Relaxed structures from a DFT study of interstitial N in HfO2 (P21/c)

They can include metastable forms and reference structures, such as a clean host or a free molecule. Learned potentials proposed many of the starting structures, and made any amorphous part.

A periodic cell (Hf48NO96, charge +2, net moment 1 μB), relaxed in HSE06:
145
Lattice="-4.2489 10.3633 -5.2169 4.2489 10.3633 5.2169 11.0918 -5.1816 -5.2374" pbc="T T T"
Hf 7.592 5.475 -8.943
O 6.142 6.559 -7.958
O 6.57 3.924 -7.711
O 6.656 9.042 -7.733
O 3.363 6.043 -7.054
O 8.502 6.042 -7.116
O 8.41 0.719 -6.953
O 8.508 11.236 -7.047
Hf 5.097 10.166 -6.759
Hf 5.056 4.957 -6.723
Hf 7.349 2.39 -6.359
Hf 2.258 7.563 -6.373
Hf 7.301 7.562 -6.324
O 9.052 -1.769 -6.081
O 3.949 8.629 -6.058
O 3.89 3.467 -6.019
O 9.028 3.528 -5.995
O 9.02 8.636 -6.037
O -1.169 8.64 -5.941
O 5.744 1.269 -5.355
O 10.847 1.258 -5.367
O 0.65 6.453 -5.353
O 10.827 -3.915 -5.342
O 5.734 6.436 -5.343
O 10.85 6.424 -5.331
O 0.636 11.619 -5.333
O 5.745 11.623 -5.341
O 10.999 11.608 -5.322
O 6.218 3.916 -5.113
O 1.211 9.142 -5.146
O 6.233 9.099 -5.119
O 8.052 6.861 -4.466
O 8.052 1.746 -4.442
O 2.916 6.918 -4.427
O -2.15 11.976 -4.439
O 2.944 12.112 -4.414
O 8.068 12.061 -4.443
Hf 9.739 -2.338 -4.161
Hf 4.671 2.789 -4.151
Hf -0.146 7.963 -4.223
Hf 9.767 2.811 -4.138
O -2.178 7.096 -4.114
Hf 4.661 7.981 -4.139
Hf 9.722 7.964 -4.142
Hf -0.467 13.157 -4.135
Hf 4.669 13.182 -4.142
Hf 9.744 13.173 -4.141
Hf 6.881 0.235 -3.733
Hf 11.993 0.206 -3.712
Hf 1.808 5.357 -3.689
Hf 6.864 5.378 -3.702
Hf 11.993 5.393 -3.695
Hf 1.804 10.629 -3.694
Hf 6.87 10.573 -3.709
Hf 6.865 15.754 -3.723
Hf 11.905 10.44 -3.643
O 8.6 -0.835 -3.45
O 3.496 4.294 -3.407
O 8.59 4.306 -3.408
O -1.859 9.131 -3.384
O 3.481 9.498 -3.424
O 8.589 9.483 -3.415
O 3.473 14.689 -3.401
O 8.572 14.671 -3.442
N -2.494 7.962 -3.138
O 5.306 1.324 -2.736
O 10.439 1.336 -2.737
O 0.232 6.522 -2.741
O 5.3 6.507 -2.729
O 10.422 6.52 -2.731
O 0.167 11.676 -2.719
O 5.303 11.695 -2.732
O 10.416 11.704 -2.747
O 5.304 16.876 -2.733
O 0.604 9.062 -2.554
O 5.795 -1.334 -2.528
O 0.67 3.833 -2.511
O 5.793 3.839 -2.495
O 10.909 3.848 -2.518
O 5.787 9.023 -2.508
O 10.888 9.021 -2.515
O 0.676 14.207 -2.483
O 5.787 14.209 -2.517
O 2.51 0.87 -1.828
O 7.621 0.879 -1.824
O 2.508 6.033 -1.801
O 12.713 6.022 -1.802
O 7.621 6.066 -1.825
O 2.493 11.231 -1.799
O 7.611 11.24 -1.823
O 2.494 16.438 -1.715
Hf 4.231 -0.197 -1.56
Hf -0.891 4.961 -1.521
Hf 4.231 4.957 -1.513
Hf 9.331 4.967 -1.539
Hf 4.231 10.147 -1.532
Hf 9.312 10.162 -1.516
Hf -0.886 15.325 -1.516
Hf 4.223 15.324 -1.542
Hf -0.864 10.197 -1.443
Hf 1.329 2.365 -1.094
Hf 6.453 2.38 -1.096
Hf 11.563 2.372 -1.109
Hf 1.334 7.545 -1.085
Hf 11.546 7.546 -1.087
Hf 6.441 7.553 -1.09
Hf 1.34 12.749 -1.075
Hf 6.434 12.739 -1.099
Hf 1.306 17.987 -1.149
O 3.035 3.45 -0.792
O 13.305 3.431 -0.832
O 8.156 3.475 -0.798
O 3.036 8.642 -0.824
O 8.147 8.655 -0.798
O 3.053 13.811 -0.816
O 4.874 6.437 -0.113
O 9.98 6.435 -0.123
O 4.865 11.632 -0.117
O 0.249 3.921 0.109
O 5.347 3.928 0.125
O 10.481 3.92 0.087
O 0.263 9.111 0.104
O 5.343 9.114 0.1
O 10.469 9.11 0.087
O 0.215 14.249 0.129
O 5.354 14.302 0.096
O 0.253 19.48 0.114
O 2.07 6.896 0.784
O 7.174 6.9 0.814
O 12.281 6.923 0.796
O 2.055 12.114 0.829
O 7.19 12.072 0.781
Hf 3.782 7.985 1.059
Hf 8.903 7.984 1.074
Hf 3.794 13.17 1.077
Hf 6.004 5.395 1.53
Hf 6.013 10.589 1.503
O 2.64 14.759 1.739
O 2.613 4.288 1.818
O 2.625 9.5 1.799
O 7.71 9.471 1.82
O 4.446 6.529 2.496
O 4.441 11.689 2.497
O 4.929 9.026 2.71
Hf 3.34 10.153 3.683

A periodic cell (Hf48NO96, charge +1), relaxed in HSE06:
145
Lattice="-4.2489 10.3633 -5.2169 4.2489 10.3633 5.2169 11.0918 -5.1816 -5.2374" pbc="T T T"
Hf 7.595 5.464 -8.95
O 6.126 6.552 -7.956
O 6.594 3.901 -7.738
O 6.649 9.039 -7.733
O 8.492 6.076 -7.112
O 8.41 0.708 -6.967
O 3.355 6.049 -7.043
O 8.492 11.233 -7.048
Hf 5.086 10.158 -6.758
Hf 5.062 4.957 -6.735
Hf 7.402 2.408 -6.398
Hf 2.218 7.562 -6.337
Hf 7.299 7.561 -6.324
O 9.049 -1.77 -6.082
O 3.889 3.469 -6.026
O -1.18 8.62 -5.984
O 3.923 8.641 -6.044
O 9.014 8.646 -6.031
O 8.996 3.607 -5.937
O 10.822 -3.908 -5.353
O 5.76 1.277 -5.372
O 10.838 1.266 -5.371
O 0.633 6.434 -5.332
O 5.734 6.439 -5.346
O 10.848 6.431 -5.342
O 0.63 11.616 -5.341
O 5.733 11.619 -5.34
O 10.931 11.602 -5.348
O 6.218 3.926 -5.127
O 1.154 9.118 -5.112
O 6.223 9.102 -5.117
O 8.067 1.742 -4.462
O 8.053 6.867 -4.457
O 2.933 6.898 -4.428
O -2.163 12.001 -4.44
O 2.935 12.087 -4.415
O 8.054 12.066 -4.441
Hf 9.737 -2.344 -4.163
Hf 4.682 2.785 -4.163
Hf 9.746 13.171 -4.153
Hf 9.768 2.824 -4.131
Hf -0.286 7.913 -4.145
Hf 4.657 7.979 -4.141
Hf 9.732 7.975 -4.144
Hf -0.473 13.158 -4.14
Hf 4.653 13.176 -4.136
Hf 6.884 0.246 -3.742
Hf 11.985 0.21 -3.713
Hf 1.813 5.352 -3.696
Hf 6.867 5.38 -3.705
Hf 11.986 5.394 -3.701
Hf 11.922 10.485 -3.67
Hf 1.776 10.592 -3.702
Hf 6.866 10.573 -3.707
Hf 6.861 15.759 -3.71
O 8.595 -0.841 -3.448
O 3.505 4.281 -3.405
O 8.578 4.298 -3.378
O -1.861 9.3 -3.432
O 3.473 9.486 -3.417
O 8.586 9.486 -3.416
O 3.466 14.685 -3.398
O 8.571 14.672 -3.439
N -2.099 7.953 -2.991
O 10.424 11.709 -2.762
O 5.31 1.323 -2.744
O 10.43 1.337 -2.736
O 0.275 6.457 -2.729
O 5.308 6.506 -2.731
O 10.415 6.521 -2.733
O 0.169 11.674 -2.731
O 5.299 11.692 -2.729
O 5.293 16.877 -2.723
O 5.794 -1.334 -2.516
O 0.672 3.813 -2.511
O 5.803 3.836 -2.5
O 10.902 3.852 -2.51
O 0.605 9.032 -2.516
O 5.785 9.023 -2.505
O 10.893 9.029 -2.524
O 0.668 14.2 -2.49
O 5.779 14.209 -2.511
O 2.506 0.863 -1.824
O 7.626 0.889 -1.836
O 2.532 6.036 -1.801
O 12.707 6.028 -1.809
O 7.62 6.068 -1.817
O 2.482 11.217 -1.799
O 7.615 11.241 -1.826
O 2.471 16.414 -1.714
Hf 4.225 -0.223 -1.538
Hf -0.886 4.959 -1.528
Hf 4.238 4.953 -1.517
Hf 9.325 4.966 -1.525
Hf 4.221 10.143 -1.531
Hf -0.875 10.2 -1.47
Hf 9.326 10.169 -1.523
Hf -0.893 15.326 -1.522
Hf 4.216 15.326 -1.529
Hf 1.33 2.36 -1.096
Hf 6.446 2.372 -1.096
Hf 11.552 2.369 -1.106
Hf 1.333 7.538 -1.09
Hf 6.445 7.557 -1.088
Hf 11.544 7.552 -1.094
Hf 1.337 12.744 -1.083
Hf 6.433 12.737 -1.098
Hf 1.303 17.986 -1.122
O 3.038 3.449 -0.797
O 13.278 3.438 -0.837
O 8.147 3.474 -0.786
O 3.038 8.636 -0.818
O 8.153 8.659 -0.799
O 3.055 13.799 -0.819
O 4.88 6.436 -0.113
O 9.978 6.44 -0.118
O 4.865 11.625 -0.117
O 0.243 3.928 0.107
O 5.347 3.925 0.123
O 10.468 3.921 0.098
O 0.26 9.111 0.112
O 5.345 9.111 0.103
O 10.471 9.114 0.089
O 0.224 14.259 0.122
O 5.356 14.287 0.098
O 0.212 19.493 0.093
O 2.066 6.894 0.79
O 7.177 6.904 0.819
O 12.278 6.919 0.792
O 2.052 12.109 0.826
O 7.194 12.068 0.778
O 1.96 17.496 1.012
Hf 3.782 7.982 1.065
Hf 8.904 7.99 1.079
Hf 3.793 13.165 1.078
Hf 6.001 5.398 1.533
Hf 6.016 10.584 1.506
O 2.646 14.758 1.733
O 2.604 4.29 1.811
O 2.616 9.497 1.796
O 7.716 9.477 1.813
O 4.439 6.524 2.49
O 4.437 11.68 2.492
O 4.922 9.024 2.71
Hf 3.334 10.151 3.68

A periodic cell (Hf48NO96, net moment 1 μB), relaxed in HSE06:
145
Lattice="-4.2489 10.3633 -5.2169 4.2489 10.3633 5.2169 11.0918 -5.1816 -5.2374" pbc="T T T"
Hf 7.573 5.536 -8.909
O 5.97 6.5 -7.875
O 6.58 3.886 -7.732
O 6.647 9.082 -7.721
O 8.483 6.058 -7.086
O 8.501 11.243 -7.052
O 8.415 0.714 -6.972
O 3.31 6.013 -7.01
Hf 5.082 10.15 -6.757
Hf 5.063 4.955 -6.72
Hf 7.403 2.412 -6.405
Hf 7.285 7.56 -6.362
Hf 2.213 7.557 -6.331
O 9.062 -1.766 -6.071
O 3.883 3.447 -6.016
O -1.178 8.621 -5.989
O 3.913 8.636 -6.037
O 9.012 8.648 -6.04
O 9 3.603 -5.935
O 10.817 -3.901 -5.379
O 5.766 1.275 -5.377
O 10.839 1.268 -5.369
O 0.653 11.617 -5.352
O 0.626 6.435 -5.327
O 5.726 6.44 -5.312
O 10.85 6.432 -5.345
O 5.734 11.626 -5.34
O 10.933 11.599 -5.349
O 6.222 3.924 -5.12
O 1.151 9.122 -5.109
O 6.216 9.106 -5.117
O 8.072 1.744 -4.462
O 8.058 6.864 -4.467
O -2.091 11.979 -4.497
O 2.924 6.908 -4.414
O 2.941 12.092 -4.414
O 8.06 12.06 -4.445
Hf 4.684 2.782 -4.164
Hf 9.726 7.971 -4.151
Hf -0.474 13.154 -4.156
Hf 9.809 -2.377 -4.14
Hf 9.77 2.827 -4.128
Hf -0.295 7.923 -4.141
Hf 4.661 7.977 -4.141
Hf 4.657 13.18 -4.136
Hf 9.754 13.186 -4.149
Hf 6.907 0.237 -3.743
Hf 11.986 0.21 -3.713
Hf 1.811 5.353 -3.694
Hf 6.87 5.389 -3.708
Hf 11.989 5.398 -3.7
Hf 11.923 10.485 -3.67
Hf 1.778 10.598 -3.705
Hf 6.869 10.574 -3.713
Hf 6.871 15.764 -3.703
O 8.609 -0.847 -3.443
O 3.511 4.291 -3.414
O 8.582 4.301 -3.377
O -1.865 9.32 -3.436
O 3.474 9.492 -3.418
O 8.586 9.482 -3.417
O 8.549 14.649 -3.424
O 3.463 14.688 -3.399
N -2.103 7.976 -2.992
O 5.317 1.32 -2.751
O 10.425 11.703 -2.767
O 10.434 1.35 -2.734
O 0.273 6.463 -2.728
O 5.31 6.51 -2.719
O 10.419 6.524 -2.733
O 0.172 11.677 -2.733
O 5.301 11.687 -2.734
O 5.28 16.879 -2.724
O 5.796 -1.337 -2.514
O 0.677 3.815 -2.517
O 5.806 3.838 -2.502
O 10.907 3.86 -2.508
O 0.608 9.034 -2.515
O 5.785 9.021 -2.506
O 10.898 9.03 -2.522
O 0.674 14.206 -2.486
O 5.767 14.2 -2.51
O 2.519 0.865 -1.847
O 7.629 0.893 -1.837
O 2.531 6.036 -1.799
O 12.714 6.032 -1.814
O 7.625 6.074 -1.818
O 2.486 11.222 -1.801
O 7.615 11.235 -1.828
O 2.469 16.418 -1.711
Hf 4.23 -0.221 -1.542
Hf -0.884 4.951 -1.521
Hf 4.245 4.959 -1.521
Hf 9.333 4.973 -1.525
Hf 4.222 10.144 -1.536
Hf -0.878 10.2 -1.474
Hf 9.333 10.168 -1.525
Hf -0.893 15.324 -1.523
Hf 4.214 15.329 -1.529
Hf 1.346 2.355 -1.095
Hf 6.451 2.377 -1.102
Hf 11.553 2.37 -1.104
Hf 1.331 7.539 -1.091
Hf 6.447 7.559 -1.086
Hf 11.568 7.554 -1.077
Hf 1.336 12.746 -1.085
Hf 6.435 12.735 -1.1
Hf 1.298 17.998 -1.113
O 3.055 3.453 -0.819
O 8.152 3.481 -0.787
O 13.266 3.451 -0.831
O 3.039 8.637 -0.822
O 8.154 8.661 -0.8
O 3.055 13.801 -0.819
O 4.879 6.44 -0.11
O 9.981 6.446 -0.118
O 4.864 11.624 -0.121
O 0.278 3.936 0.095
O 5.358 3.933 0.118
O 10.468 3.927 0.1
O 0.263 9.112 0.112
O 5.345 9.111 0.099
O 10.475 9.114 0.09
O 0.224 14.256 0.122
O 5.355 14.287 0.098
O 0.203 19.5 0.088
O 2.067 6.899 0.788
O 7.178 6.904 0.818
O 12.292 6.901 0.794
O 2.056 12.11 0.822
O 7.194 12.064 0.778
O 1.954 17.505 1.012
Hf 3.781 7.984 1.065
Hf 8.909 7.989 1.078
Hf 3.797 13.166 1.079
Hf 5.998 5.4 1.537
Hf 6.018 10.583 1.502
O 2.647 14.755 1.734
O 2.61 4.294 1.804
O 2.618 9.497 1.795
O 7.719 9.474 1.809
O 4.438 6.531 2.491
O 4.446 11.681 2.485
O 4.929 9.028 2.706
Hf 3.343 10.15 3.689

A periodic cell (Hf48NO96, charge +1), relaxed in HSE06:
145
Lattice="-4.2489 10.3633 -5.2169 4.2489 10.3633 5.2169 11.0918 -5.1816 -5.2374" pbc="T T T"
Hf 7.731 5.402 -8.927
O 6.172 6.525 -7.941
O 6.644 3.85 -7.722
O 6.654 9.052 -7.701
O 8.493 0.881 -7.063
O 3.394 6.141 -7.029
O 8.485 6.058 -7.039
O 8.498 11.249 -7.045
Hf 5.08 4.959 -6.757
Hf 5.101 10.252 -6.703
Hf 7.313 2.364 -6.321
Hf 2.054 7.489 -6.298
Hf 7.323 7.569 -6.329
O 9.001 -1.68 -5.991
O 3.901 3.479 -6.014
O 9.021 3.469 -6.025
O -1.228 8.624 -6.028
O 9.017 8.655 -6.024
O 3.69 8.796 -5.864
O 10.852 6.43 -5.355
O 10.846 -3.925 -5.342
O 5.739 1.263 -5.342
O 10.861 1.253 -5.342
O 0.598 6.396 -5.316
O 5.727 6.442 -5.341
O 0.624 11.605 -5.35
O 10.839 11.613 -5.343
O 5.807 11.681 -5.326
O 6.224 3.925 -5.111
O 1.025 9.05 -5.101
O 6.163 9.076 -5.111
N 3.523 9.97 -5.055
O 8.08 1.674 -4.466
O 2.954 6.879 -4.417
O 8.037 6.892 -4.427
O -2.18 12.078 -4.408
O 8.079 12.071 -4.417
O 2.853 12.241 -4.326
Hf 9.785 2.786 -4.156
Hf 9.756 -2.358 -4.117
Hf 4.66 2.791 -4.13
Hf 4.761 7.801 -4.095
Hf -0.504 7.976 -4.111
Hf 9.77 7.979 -4.144
Hf -0.467 13.172 -4.126
Hf 4.645 13.188 -4.129
Hf 9.778 13.172 -4.135
Hf 1.718 10.588 -3.775
Hf 6.88 0.219 -3.695
Hf 11.997 0.215 -3.704
Hf 6.932 5.343 -3.689
Hf 1.761 5.37 -3.673
Hf 11.991 5.39 -3.717
O 3.547 9.497 -3.652
Hf 6.883 10.58 -3.709
Hf 11.978 10.565 -3.715
Hf 6.877 15.774 -3.698
O 3.481 4.291 -3.398
O 8.612 4.278 -3.404
O -1.653 9.484 -3.399
O 8.574 9.47 -3.414
O 3.5 14.723 -3.423
O 8.576 14.668 -3.395
O 8.545 -0.934 -3.307
O 5.307 1.312 -2.728
O 10.421 1.329 -2.72
O 5.343 6.45 -2.708
O 0.198 6.514 -2.713
O 10.423 6.508 -2.736
O 0.185 11.692 -2.738
O 5.292 11.671 -2.735
O 10.42 11.691 -2.73
O 5.285 16.861 -2.713
O 5.773 -1.358 -2.483
O 0.668 3.849 -2.481
O 5.797 3.829 -2.494
O 10.922 3.844 -2.512
O 0.682 9.034 -2.511
O 5.737 8.982 -2.501
O 10.891 9.025 -2.509
O 0.677 14.203 -2.496
O 5.787 14.202 -2.493
O 7.664 0.982 -1.886
O 2.514 11.164 -1.859
O 2.492 0.866 -1.8
O 2.51 6.041 -1.806
O 7.64 6.042 -1.805
O 12.746 6.076 -1.845
O 7.601 11.225 -1.82
O 2.479 16.392 -1.792
Hf 4.199 -0.229 -1.528
Hf 4.214 4.94 -1.508
Hf -0.896 4.969 -1.512
Hf 9.366 4.965 -1.517
Hf -0.891 10.142 -1.524
Hf 9.335 10.147 -1.53
Hf 4.267 10.19 -1.488
Hf -0.883 15.327 -1.516
Hf 4.187 15.299 -1.526
Hf 1.315 2.372 -1.072
Hf 6.451 2.396 -1.075
Hf 11.592 2.398 -1.094
Hf 6.462 7.542 -1.069
Hf 1.337 7.562 -1.099
Hf 11.562 7.559 -1.094
Hf 1.337 12.699 -1.114
Hf 6.452 12.746 -1.085
Hf 1.311 17.917 -1.088
O 3.086 8.629 -0.892
O 3.035 3.451 -0.794
O 8.175 3.473 -0.795
O 13.282 3.489 -0.795
O 8.154 8.65 -0.799
O 3.05 13.78 -0.824
O 4.88 6.44 -0.119
O 9.991 6.455 -0.112
O 4.878 11.609 -0.116
O 0.234 3.922 0.134
O 5.336 3.937 0.109
O 10.487 3.955 0.108
O 0.251 9.097 0.106
O 5.36 9.117 0.112
O 10.466 9.112 0.109
O 0.246 14.268 0.11
O 5.347 14.267 0.123
O 0.248 19.469 0.12
O 2.077 6.91 0.787
O 7.179 6.913 0.812
O 12.312 6.881 0.775
O 2.084 12.052 0.766
O 7.186 12.08 0.795
O 2.05 17.247 0.799
Hf 3.793 7.984 1.07
Hf 8.904 7.994 1.081
Hf 3.776 13.164 1.092
Hf 6.003 5.397 1.525
Hf 6.013 10.577 1.533
O 2.613 4.308 1.814
O 2.617 9.486 1.793
O 7.724 9.493 1.803
O 2.603 14.651 1.815
O 4.435 6.52 2.488
O 4.441 11.703 2.494
O 4.918 9.03 2.717
Hf 3.363 10.157 3.692

A periodic cell (Hf48NO96, charge -1), relaxed in HSE06:
145
Lattice="-4.2489 10.3633 -5.2169 4.2489 10.3633 5.2169 11.0918 -5.1816 -5.2374" pbc="T T T"
Hf 7.732 5.403 -8.938
O 6.164 6.52 -7.967
O 6.645 3.845 -7.73
O 6.65 9.029 -7.746
O 3.368 6.027 -7.085
O 8.472 6.053 -7.057
O 8.487 0.874 -7.045
O 8.481 11.232 -7.041
Hf 5.083 4.965 -6.766
Hf 5.068 10.134 -6.738
Hf 7.305 2.378 -6.317
Hf 2.191 7.525 -6.345
Hf 7.309 7.565 -6.335
O 3.953 8.539 -6.138
O 9.038 8.635 -6.05
O 9.026 -1.709 -6.047
O 3.914 3.466 -6.034
O 9.015 3.466 -6.035
O -1.204 8.651 -6.024
O 10.852 -3.914 -5.354
O 10.861 1.271 -5.358
O 5.762 6.428 -5.357
O 10.852 6.442 -5.355
O 5.739 1.256 -5.347
O 0.61 6.436 -5.344
O 0.623 11.602 -5.344
O 5.718 11.621 -5.334
O 10.852 11.619 -5.348
O 6.266 9.095 -5.158
O 6.219 3.923 -5.117
O 1.13 9.079 -5.118
O 2.988 6.774 -4.549
O 8.041 1.73 -4.42
O 8.057 6.901 -4.438
O -2.177 12.085 -4.426
O 8.039 12.068 -4.43
O 2.834 12.253 -4.383
Hf 9.763 -2.362 -4.154
Hf 4.664 7.971 -4.207
Hf 9.764 7.994 -4.157
Hf 4.65 2.807 -4.144
Hf 9.767 2.807 -4.147
Hf -0.461 7.995 -4.13
Hf -0.452 13.167 -4.138
Hf 4.635 13.187 -4.137
Hf 9.755 13.157 -4.15
N 3.817 9.952 -3.785
Hf 6.869 0.217 -3.706
Hf 11.987 0.216 -3.714
Hf 1.765 5.402 -3.716
Hf 6.879 5.4 -3.711
Hf 11.989 5.398 -3.711
Hf 1.806 10.56 -3.732
Hf 6.832 10.565 -3.703
Hf 11.991 10.577 -3.716
Hf 6.872 15.758 -3.722
O 8.6 -0.84 -3.442
O 3.463 4.284 -3.402
O 8.599 4.317 -3.432
O -1.661 9.491 -3.424
O 8.59 9.5 -3.439
O 3.495 14.728 -3.437
O 8.592 14.668 -3.442
O 3.165 8.847 -3.034
O 5.303 1.341 -2.737
O 10.415 1.33 -2.732
O 0.203 6.515 -2.738
O 5.319 6.509 -2.743
O 10.425 6.519 -2.744
O 0.181 11.715 -2.725
O 10.425 11.695 -2.739
O 5.358 11.781 -2.702
O 5.306 16.891 -2.74
O 5.785 -1.328 -2.52
O 0.674 3.842 -2.505
O 10.9 3.844 -2.508
O 5.787 3.855 -2.51
O 0.603 9.034 -2.487
O 5.834 9.011 -2.505
O 10.903 9.032 -2.523
O 0.683 14.219 -2.508
O 5.786 14.247 -2.506
O 7.592 0.848 -1.782
O 2.505 0.875 -1.824
O 7.622 6.05 -1.819
O 2.524 6.102 -1.841
O 12.728 6.065 -1.818
O 2.479 11.205 -1.827
O 7.623 11.232 -1.817
O 2.498 16.422 -1.809
Hf 4.199 10.136 -1.618
Hf 4.221 -0.216 -1.539
Hf -0.879 4.975 -1.535
Hf 4.219 4.979 -1.539
Hf 9.338 4.969 -1.543
Hf -0.902 10.156 -1.529
Hf 9.326 10.152 -1.549
Hf -0.888 15.33 -1.529
Hf 4.214 15.334 -1.533
Hf 1.333 2.376 -1.098
Hf 6.437 2.394 -1.092
Hf 11.545 2.365 -1.094
Hf 1.35 7.59 -1.074
Hf 6.436 7.561 -1.1
Hf 11.556 7.569 -1.105
Hf 1.321 12.728 -1.109
Hf 6.437 12.744 -1.098
Hf 1.327 17.923 -1.084
O 3.037 3.475 -0.808
O 8.171 3.455 -0.839
O 13.26 3.458 -0.808
O 8.173 8.634 -0.824
O 3.05 13.809 -0.832
O 2.974 8.743 -0.631
O 9.991 6.441 -0.134
O 4.866 6.452 -0.122
O 4.868 11.605 -0.131
O 0.242 3.936 0.103
O 10.463 3.923 0.095
O 5.337 3.95 0.091
O 0.225 9.115 0.128
O 5.373 9.089 0.102
O 10.474 9.114 0.094
O 0.249 14.289 0.103
O 5.351 14.284 0.102
O 0.23 19.47 0.113
O 2.081 6.879 0.803
O 7.183 6.911 0.796
O 12.296 6.916 0.781
O 2.072 12.074 0.787
O 7.184 12.079 0.786
O 2.069 17.268 0.801
Hf 3.787 8.013 1.1
Hf 8.9 7.995 1.065
Hf 3.79 13.156 1.067
Hf 6.003 5.411 1.511
Hf 6 10.576 1.495
O 2.611 4.301 1.809
O 7.727 9.497 1.788
O 2.617 14.672 1.792
O 2.588 9.478 1.872
O 4.443 6.515 2.505
O 4.438 11.693 2.485
O 4.924 9.037 2.724
Hf 3.348 10.147 3.707

A periodic cell (Hf48NO96, charge -1), relaxed in HSE06:
145
Lattice="-4.2489 10.3633 -5.2169 4.2489 10.3633 5.2169 11.0918 -5.1816 -5.2374" pbc="T T T"
Hf 7.747 5.454 -8.86
O 6.125 6.525 -7.947
O 6.586 3.768 -7.766
O 6.636 9.041 -7.722
N 8.767 6.533 -7.324
O 8.501 11.281 -7.076
O 8.465 0.828 -7.032
O 3.364 6.051 -7.024
Hf 5.112 4.975 -6.758
Hf 5.078 10.154 -6.75
O 8.007 5.5 -6.583
Hf 7.322 2.366 -6.329
Hf 2.19 7.557 -6.305
Hf 7.304 7.586 -6.277
O 9.125 3.3 -6.071
O 9.024 -1.723 -6.034
O 3.909 3.48 -6.028
O -1.213 8.667 -6.005
O 3.898 8.653 -6.026
O 8.96 8.812 -5.91
O 0.641 11.621 -5.356
O 10.855 11.625 -5.351
O 10.851 -3.913 -5.335
O 10.871 1.233 -5.337
O 5.743 1.264 -5.344
O 0.615 6.443 -5.329
O 5.696 6.456 -5.309
O 10.851 6.455 -5.337
O 5.735 11.635 -5.348
O 6.227 3.923 -5.126
O 1.098 9.109 -5.1
O 6.195 9.133 -5.106
O -2.106 12.007 -4.568
O 8.036 1.727 -4.413
O 2.921 6.915 -4.416
O 8.036 6.969 -4.378
O 2.943 12.086 -4.433
O 8.049 12.075 -4.437
Hf 4.657 2.82 -4.15
Hf 9.771 2.796 -4.154
Hf 9.771 13.171 -4.153
Hf 9.763 -2.371 -4.142
Hf -0.47 8.004 -4.116
Hf 4.651 7.987 -4.135
Hf 9.77 8.021 -4.131
Hf -0.469 13.156 -4.149
Hf 4.653 13.175 -4.146
Hf 6.868 0.221 -3.706
Hf 11.989 0.212 -3.711
Hf 1.753 5.407 -3.696
Hf 6.884 5.413 -3.73
Hf 11.986 5.401 -3.71
Hf 1.77 10.583 -3.7
Hf 6.878 10.585 -3.699
Hf 11.991 10.575 -3.715
Hf 6.876 15.761 -3.698
O 8.607 4.331 -3.461
O 8.582 -0.865 -3.424
O 3.474 4.32 -3.422
O -1.685 9.462 -3.369
O 3.479 9.494 -3.407
O 8.579 9.497 -3.369
O 3.47 14.675 -3.417
O 8.573 14.674 -3.426
O 5.306 1.343 -2.74
O 10.419 1.33 -2.737
O 0.185 6.525 -2.716
O 5.309 6.522 -2.722
O 10.423 6.515 -2.728
O 0.261 11.708 -2.747
O 5.313 11.704 -2.735
O 10.421 11.661 -2.746
O 5.302 16.883 -2.724
O 5.781 -1.33 -2.499
O 10.898 3.849 -2.505
O 0.674 3.859 -2.508
O 5.789 3.859 -2.514
O 0.655 9.05 -2.489
O 5.79 9.03 -2.499
O 10.902 9.02 -2.508
O 0.666 14.222 -2.49
O 5.779 14.217 -2.506
O 2.526 0.893 -1.871
O 7.609 0.875 -1.817
O 7.614 6.045 -1.822
O 2.503 6.075 -1.82
O 12.736 6.059 -1.819
O 2.529 11.246 -1.809
O 7.618 11.248 -1.809
O 2.503 16.428 -1.81
Hf 4.218 -0.21 -1.533
Hf -0.889 4.958 -1.518
Hf 4.218 4.978 -1.536
Hf 9.336 4.972 -1.544
Hf 4.225 10.148 -1.528
Hf -0.954 10.175 -1.524
Hf 9.336 10.153 -1.527
Hf -0.899 15.336 -1.513
Hf 4.214 15.337 -1.528
Hf 1.333 2.364 -1.105
Hf 6.44 2.383 -1.102
Hf 11.554 2.381 -1.103
Hf 1.311 7.574 -1.083
Hf 6.444 7.553 -1.095
Hf 11.555 7.553 -1.097
Hf 1.327 12.734 -1.094
Hf 6.447 12.752 -1.096
Hf 1.321 17.94 -1.08
O 3.036 3.493 -0.811
O 8.16 3.467 -0.824
O 13.26 3.48 -0.812
O 8.155 8.643 -0.802
O 3.038 8.654 -0.802
O 3.043 13.831 -0.806
O 4.875 6.438 -0.117
O 9.983 6.439 -0.125
O 4.882 11.624 -0.121
O 0.246 3.912 0.116
O 5.349 3.922 0.109
O 10.463 3.933 0.102
O 0.254 9.115 0.135
O 5.354 9.103 0.104
O 10.466 9.109 0.104
O 0.258 14.289 0.116
O 5.354 14.295 0.105
O 0.24 19.473 0.097
O 2.083 6.888 0.788
O 7.185 6.894 0.793
O 12.287 6.911 0.794
O 2.081 12.075 0.796
O 7.193 12.088 0.78
O 2.072 17.262 0.805
Hf 3.783 7.994 1.083
Hf 8.9 7.985 1.077
Hf 3.789 13.172 1.077
Hf 6 5.399 1.524
Hf 6.014 10.584 1.504
O 2.59 4.266 1.833
O 2.612 9.489 1.818
O 7.724 9.484 1.796
O 2.616 14.668 1.807
O 4.444 6.531 2.491
O 4.442 11.7 2.491
O 4.929 9.041 2.714
Hf 3.365 10.149 3.71
